Relaxed structures: Fm-3m PaN(111) on Pn-3m Cu2O(111)

3 cells of PaN(111) on 1 of Cu2O(111), with [11-2] along [10-1]; the film is strained by −0.8% and −0.8% in the plane and +1.2% along its normal. The learned potential PET-MAD placed the film on the substrate, for up to three pairs of terminations. DFT then relaxed up to 6 Å on each side of the interface, with the rest of the substrate held and the rest of the film rigid, and the same atoms of each slab alone.

The interface (36 Cu, 15 N, 18 O and 15 Pa atoms), relaxed in r2SCAN+rVV10:
84
Lattice="5.996 0 0 -2.998 5.1927 0 0 0 50.4" pbc="T T F"
O 3 1.224 7.693
Cu 1.522 0.423 8.348
Cu 4.491 0.457 8.363
Cu 2.971 2.905 8.358
Cu 0.072 2.359 8.584
O 2.999 4.689 8.848
O -0.015 3.45 10.135
Cu 3.003 4.962 10.685
Cu -0.007 5.174 10.713
Cu -1.495 2.601 10.8
Cu 1.473 2.615 10.815
O 2.986 1.71 11.322
O 0 0 12.519
Cu 0 1.731 13.131
Cu 2.998 1.731 13.131
Cu -1.499 4.327 13.131
Cu 1.499 4.327 13.131
O 0 3.462 13.743
O 2.998 1.731 14.967
Cu 1.499 0.865 15.579
Cu 4.497 0.865 15.579
Cu 0 3.462 15.579
Cu 2.998 3.462 15.579
O 0 0 16.191
O 0 3.462 17.415
Cu 0 0 18.027
Cu 2.998 0 18.027
Cu -1.499 2.596 18.027
Cu 1.499 2.596 18.027
O 2.998 1.731 18.639
O 0 0 19.863
Cu 0 1.731 20.475
Cu 2.998 1.731 20.475
Cu -1.499 4.327 20.475
Cu 1.499 4.327 20.475
O 0 3.462 21.087
O 2.998 1.731 22.311
Cu 1.499 0.865 22.922
Cu 4.497 0.865 22.922
Cu 0 3.462 22.922
Cu 2.998 3.462 22.922
O 0.003 0.005 23.497
O -0.029 3.421 24.744
Cu 4.414 2.607 25.419
Cu 2.814 5.058 25.369
Cu 1.451 2.557 25.483
Cu -0.02 5.12 25.503
O 2.937 1.657 26.112
Cu -0.017 1.462 27.233
Cu -1.83 4.495 27.241
Cu 1.727 4.384 27.295
Cu 3.84 2.141 27.867
O 1.505 0.289 28.988
O 1.152 3.928 29.083
Pa 5.233 0.361 30.094
Pa 2.163 2.058 30.131
Pa -0.831 3.709 30.097
N 3.197 0.271 31.443
N 3.151 3.813 31.508
N 0.203 2.058 31.554
Pa 1.194 0.313 32.971
Pa 4.179 2.046 32.966
Pa 1.187 3.784 32.979
N 5.192 0.327 34.409
N 2.186 2.05 34.416
N -0.816 3.771 34.411
Pa 3.186 0.319 35.857
Pa 0.188 2.05 35.857
Pa 3.186 3.78 35.857
N 1.189 0.319 37.299
N 4.187 2.05 37.299
N 1.189 3.781 37.299
Pa 5.192 0.314 38.763
Pa 2.194 2.045 38.763
Pa -0.804 3.776 38.763
N 3.193 0.318 40.113
N 0.195 2.049 40.113
N 3.193 3.78 40.113
Pa 1.197 0.309 41.763
Pa 4.195 2.04 41.763
Pa 1.197 3.771 41.763
N 5.193 0.312 42.655
N 2.195 2.042 42.655
N -0.803 3.773 42.655

The strained slab of Fm-3m PaN(111) alone (15 N and 15 Pa atoms), relaxed in r2SCAN+rVV10:
30
Lattice="5.996 0 0 -2.998 5.1927 0 0 0 25.6" pbc="T T F"
Pa 5.249 0.391 6.545
Pa 2.251 2.122 6.545
Pa -0.747 3.853 6.545
N 3.246 0.385 7.901
N 0.248 2.116 7.901
N 3.246 3.847 7.901
Pa 1.246 0.382 9.361
Pa 4.244 2.113 9.361
Pa 1.246 3.844 9.361
N 5.243 0.381 10.792
N 2.245 2.112 10.792
N -0.753 3.843 10.792
Pa 3.244 0.38 12.24
Pa 0.246 2.111 12.24
Pa 3.244 3.841 12.24
N 1.247 0.38 13.682
N 4.245 2.111 13.682
N 1.247 3.842 13.682
Pa 5.249 0.375 15.146
Pa 2.251 2.106 15.146
Pa -0.747 3.836 15.146
N 3.25 0.379 16.495
N 0.252 2.11 16.495
N 3.25 3.841 16.495
Pa 1.254 0.37 18.145
Pa 4.252 2.101 18.145
Pa 1.254 3.832 18.145
N 5.25 0.373 19.038
N 2.252 2.103 19.038
N -0.746 3.834 19.038
